Relaxed crystal structures

TiSiO4 (I41md), relaxed in HSE06:
{"group": "I4_1md", "cell": {"a": 6.171, "c": 5.678}, "sites": [["Si", "4a", 0, 0, 0], ["Ti", "4a", 0, 0, 0.5025], ["O", "8b", 0, 0.1941, 0.2346], ["O", "8b", 0, 0.1915, 0.7758]]}

ScTaO4 (F-43m), relaxed in HSE06:
{"group": "F-43m", "cell": {"a": 8.787}, "sites": [["Sc", "4a", 0, 0, 0], ["Ta", "4c", 0.25, 0.25, 0.25], ["O", "16e", 0.1291, 0.1291, 0.1291]]}

ScSbO4 (I-4), relaxed in HSE06:
{"group": "I-4", "cell": {"a": 6.125, "c": 8.732}, "sites": [["Sc", "2a", 0, 0, 0], ["Sb", "2c", 0, 0.5, 0.25], ["O", "8g", 0.0463, 0.2572, 0.128]]}
